Relaxed surfaces of F3LiH2O2Mg2 (P3m1)

Miller indices refer to the conventional cell with roughly a = 3.1 Å, c = 12.3 Å. A slab's termination, or an adsorbate's site, needn't be the most stable one. Unless it was free, the lattice is the bulk crystal's, which may come from another functional.

A (0001) slab (3 F, 2 H, 1 Li, 2 Mg and 2 O atoms), relaxed in r2SCAN+rVV10 with the first 2 atoms held:
10
Lattice="3.1058 0 0 -1.5529 2.6897 0 0 0 24.2372" pbc="T T F"
F 0 1.793 12.212
Mg 1.553 0.897 13.118
H 0 0 7.131
O 0 0 8.086
Mg 0 1.793 9.121
F 1.553 0.897 10.036
O 0 0 14.159
H 0 0 15.116
Li 0 1.793 17.029
F 0 0 17.092

A (0001) slab (3 F, 2 H, 1 Li, 2 Mg and 2 O atoms), relaxed in r2SCAN+rVV10 with the first 2 atoms held:
10
Lattice="3.1058 0 0 -1.5529 2.6897 0 0 0 24.2594" pbc="T T F"
Mg 0 1.793 11.141
F 1.553 0.897 12.048
F 0 0 7.148
Li 0 1.793 7.2
H 0 0 9.142
O 0 0 10.099
F 0 1.793 14.222
Mg 1.553 0.897 15.136
O 0 0 16.172
H 0 0 17.127

A (0001) slab (6 F, 4 H, 2 Li, 4 Mg and 4 O atoms), relaxed in r2SCAN+rVV10 with the first 12 atoms held:
20
Lattice="3.1058 0 0 -1.5529 2.6897 0 0 0 36.1347" pbc="T T F"
F 0 1.793 12.212
Mg 1.553 0.897 13.118
O 0 0 14.155
H 0 0 15.111
F 0 0 17.077
Li 0 1.793 17.069
H 0 0 19.058
O 0 0 20.014
Mg 0 1.793 21.05
F 1.553 0.897 21.957
F 0 1.793 24.11
Mg 1.553 0.897 25.015
H 0 0 7.131
O 0 0 8.086
Mg 0 1.793 9.121
F 1.553 0.897 10.036
O 0 0 26.057
H 0 0 27.014
Li 0 1.793 28.927
F 0 0 28.989

A (0001) slab (6 F, 4 H, 2 Li, 4 Mg and 4 O atoms), relaxed in r2SCAN+rVV10 with the first 12 atoms held:
20
Lattice="3.1058 0 0 -1.5529 2.6897 0 0 0 36.1569" pbc="T T F"
Mg 0 1.793 11.141
F 1.553 0.897 12.048
F 0 1.793 14.2
Mg 1.553 0.897 15.106
O 0 0 16.143
H 0 0 17.099
F 0 0 19.065
Li 0 1.793 19.058
H 0 0 21.046
O 0 0 22.002
Mg 0 1.793 23.038
F 1.553 0.897 23.945
F 0 0 7.148
Li 0 1.793 7.2
H 0 0 9.142
O 0 0 10.099
F 0 1.793 26.119
Mg 1.553 0.897 27.033
O 0 0 28.069
H 0 0 29.024
